Relaxed structures: Fm-3m Co2MnSi(110) on Pm-3m LaMg(110)

1 cell of Co2MnSi(110) on 1 of LaMg(110), with [1-10] along [001]; the film is strained by +0.6% and +0.6% in the plane and −0.6% along its normal. The learned potential PET-MAD placed the film on the substrate, for up to three pairs of terminations. DFT then relaxed up to 6 Å on each side of the interface, with the rest of the substrate held and the rest of the film rigid, and the same atoms of each slab alone.

The interface (12 Co, 5 La, 5 Mg, 6 Mn and 6 Si atoms), relaxed in r2SCAN+rVV10:
34
Lattice="3.9634 0 0 0 5.6052 0 0 0 38.4" pbc="T T F"
Mg 1.98 2.794 7.611
La 3.962 5.597 7.604
Mg 1.985 0.003 10.288
La 3.962 2.804 10.32
La 0 0 13.103
Mg 1.982 2.803 13.103
La 0 2.796 15.933
Mg 1.983 5.599 15.877
La 0.01 0.009 18.816
Mg 1.982 2.81 18.996
Co 1.946 1.428 21.258
Si 3.929 2.808 21.299
Co 1.946 4.189 21.259
Mn 3.925 0.006 21.414
Si 1.946 0.006 23.243
Co 3.929 1.42 23.284
Mn 1.947 2.808 23.254
Co 3.929 4.197 23.284
Mn 3.928 0.006 25.237
Co 1.947 1.403 25.224
Si 3.928 2.808 25.243
Co 1.947 4.214 25.224
Si 1.947 0.006 27.192
Co 3.929 1.407 27.192
Mn 1.947 2.808 27.192
Co 3.929 4.21 27.192
Mn 3.929 0.006 29.15
Co 1.947 1.407 29.15
Si 3.929 2.808 29.15
Co 1.947 4.21 29.15
Si 1.947 0.006 31.108
Co 3.929 1.407 31.108
Mn 1.947 2.808 31.108
Co 3.929 4.21 31.108

The slab of Pm-3m LaMg(110) alone (5 La and 5 Mg atoms), relaxed in r2SCAN+rVV10:
10
Lattice="3.9634 0 0 0 5.6052 0 0 0 25.6" pbc="T T F"
Mg 1.98 2.794 7.304
La 3.962 5.597 7.297
Mg 1.985 0.003 9.98
La 3.962 2.804 10.013
La 0 0 12.795
Mg 1.982 2.803 12.795
Mg 1.982 -0.001 15.556
La 3.963 2.802 15.611
La 0 0 18.254
Mg 1.981 2.803 18.404

The strained slab of Fm-3m Co2MnSi(110) alone (12 Co, 6 Mn and 6 Si atoms), relaxed in r2SCAN+rVV10:
24
Lattice="3.9634 0 0 0 5.6052 0 0 0 23.04" pbc="T T F"
Mn 3.937 5.604 6.541
Co 1.955 1.478 6.627
Co 1.955 4.125 6.627
Si 3.937 2.802 6.7
Si 1.955 5.604 8.527
Co 3.937 1.385 8.587
Mn 1.955 2.802 8.591
Co 3.937 4.218 8.587
Co 1.955 1.392 10.537
Si 3.937 2.802 10.533
Co 1.955 4.212 10.537
Mn 3.937 5.604 10.544
Co 3.937 1.4 12.499
Mn 1.955 2.802 12.499
Co 3.937 4.203 12.499
Si 1.955 5.604 12.499
Co 1.955 1.4 14.457
Si 3.937 2.802 14.457
Co 1.955 4.203 14.457
Mn 3.937 5.604 14.457
Co 3.937 1.4 16.415
Mn 1.955 2.802 16.415
Co 3.937 4.203 16.415
Si 1.955 5.604 16.415
